Relaxed structures from a DFT study of these cases:
- Si in place of one Ta atom in the top plane of the Ta(110) surface
- Si in place of one Ta atom 2.2 Å below the Ta(110) surface
- Si in place of one Ta atom 4.6 Å below the Ta(110) surface

They can include metastable forms, forms that only their symmetry keeps from distorting, and reference structures, such as a clean host or a free molecule. Many lattices were held, and may come from another functional. Learned potentials proposed many of the starting structures, and made any amorphous part.

A slab (1 Si and 47 Ta atoms), relaxed in rev-vdW-DF2 with the first 16 atoms held:
48
Lattice="8.0841 0 0 -2.6947 7.6218 0 0 0 25.2" pbc="T T F"
Ta 4.042 0 5.5
Ta 6.737 0.953 5.5
Ta 1.347 1.906 5.5
Ta 4.042 2.858 5.5
Ta -1.347 3.811 5.5
Ta 1.347 4.764 5.5
Ta 4.042 5.716 5.5
Ta -1.347 6.669 5.5
Ta 0 0 7.834
Ta 2.695 0.953 7.834
Ta 5.389 1.906 7.834
Ta 0 2.858 7.834
Ta 2.695 3.811 7.834
Ta 5.389 4.764 7.834
Ta 0 5.716 7.834
Ta 2.695 6.669 7.834
Ta 1.349 1.906 10.145
Ta -1.347 3.813 10.145
Ta 4.043 0.001 10.156
Ta 6.737 0.952 10.152
Ta 4.043 2.86 10.157
Ta 1.349 4.766 10.152
Ta 4.043 5.718 10.157
Ta -1.346 6.67 10.157
Ta 0.001 0.016 12.504
Ta 2.715 0.943 12.481
Ta 5.404 1.912 12.504
Ta 0.002 2.861 12.494
Ta 2.684 3.811 12.504
Ta 5.373 4.78 12.481
Ta 0.003 5.706 12.504
Ta 2.697 6.672 12.508
Ta 1.378 1.891 14.781
Ta 4.045 2.863 14.817
Ta 6.713 3.834 14.781
Ta -1.344 6.674 14.817
Ta 4.049 0.002 14.869
Ta 6.75 0.971 14.862
Ta 1.341 4.754 14.861
Ta 4.041 5.724 14.868
Si 0.004 2.864 16.888
Ta 2.678 0.972 17.077
Ta 5.34 1.894 17.061
Ta 2.751 3.834 17.061
Ta 5.413 4.755 17.077
Ta 0.002 5.777 17.061
Ta 2.698 6.674 17.139
Ta 5.395 7.572 17.061

A slab (1 Si and 47 Ta atoms), relaxed in rev-vdW-DF2 with the first 16 atoms held:
48
Lattice="8.0841 0 0 -2.6947 7.6218 0 0 0 25.2" pbc="T T F"
Ta 4.042 0 5.5
Ta 6.737 0.953 5.5
Ta 1.347 1.906 5.5
Ta 4.042 2.858 5.5
Ta -1.347 3.811 5.5
Ta 1.347 4.764 5.5
Ta 4.042 5.716 5.5
Ta -1.347 6.669 5.5
Ta 0 0 7.834
Ta 2.695 0.953 7.834
Ta 5.389 1.906 7.834
Ta 0 2.858 7.834
Ta 2.695 3.811 7.834
Ta 5.389 4.764 7.834
Ta 0 5.716 7.834
Ta 2.695 6.669 7.834
Ta 1.347 1.904 10.141
Ta 6.72 3.821 10.142
Ta 4.041 5.715 10.147
Ta 1.362 7.61 10.142
Ta 6.738 0.955 10.161
Ta 4.039 2.854 10.161
Ta 1.344 4.759 10.161
Ta -1.346 6.671 10.161
Ta 2.715 0.934 12.44
Ta -0.025 2.871 12.44
Ta 0.015 0.021 12.521
Ta 5.387 1.903 12.49
Ta 2.676 3.784 12.519
Ta 5.377 4.768 12.502
Ta -0.002 5.714 12.49
Ta 2.703 6.659 12.502
Si 1.343 1.9 14.586
Ta 4.024 0.006 14.783
Ta 6.75 0.949 14.849
Ta 4.022 2.854 14.849
Ta -1.336 3.797 14.783
Ta 1.349 4.744 14.848
Ta 4.039 5.712 14.843
Ta -1.356 6.68 14.849
Ta 2.615 1.002 16.91
Ta 0.072 2.801 16.911
Ta 5.425 4.732 17.04
Ta 2.653 6.693 17.039
Ta 5.386 1.902 17.065
Ta 2.736 3.87 17.114
Ta -0.003 5.712 17.065
Ta 5.342 7.555 17.114

A slab (1 Si and 47 Ta atoms), relaxed in rev-vdW-DF2 with the first 16 atoms held:
48
Lattice="8.0841 0 0 -2.6947 7.6218 0 0 0 25.2" pbc="T T F"
Ta 4.042 0 5.5
Ta 6.737 0.953 5.5
Ta 1.347 1.906 5.5
Ta 4.042 2.858 5.5
Ta -1.347 3.811 5.5
Ta 1.347 4.764 5.5
Ta 4.042 5.716 5.5
Ta -1.347 6.669 5.5
Ta 0 0 7.834
Ta 2.695 0.953 7.834
Ta 5.389 1.906 7.834
Ta 0 2.858 7.834
Ta 2.695 3.811 7.834
Ta 5.389 4.764 7.834
Ta 0 5.716 7.834
Ta 2.695 6.669 7.834
Ta 6.726 0.959 10.149
Ta 1.346 1.904 10.142
Ta 4.052 2.85 10.149
Ta -1.347 3.811 10.142
Ta 4.041 5.715 10.142
Ta 1.346 7.62 10.143
Ta 1.352 4.759 10.16
Ta -1.353 6.672 10.16
Ta 8.074 0.005 12.464
Ta 2.704 0.966 12.464
Si 5.388 1.903 12.484
Ta -0.013 2.841 12.464
Ta 2.702 3.803 12.464
Ta 5.378 4.746 12.464
Ta -0.001 5.715 12.467
Ta 2.705 6.683 12.464
Ta 4.047 0.007 14.775
Ta 6.73 0.955 14.789
Ta 1.346 1.904 14.781
Ta 4.047 2.853 14.789
Ta 6.73 3.801 14.776
Ta 1.35 4.76 14.77
Ta 4.041 5.715 14.781
Ta -1.352 6.67 14.77
Ta 2.704 0.953 17.009
Ta 5.388 1.903 17.016
Ta -0.012 2.853 17.009
Ta 2.675 3.822 17.016
Ta 5.389 4.751 17.009
Ta -0.001 5.714 17.031
Ta 2.693 6.678 17.009
Ta -2.678 7.607 17.016
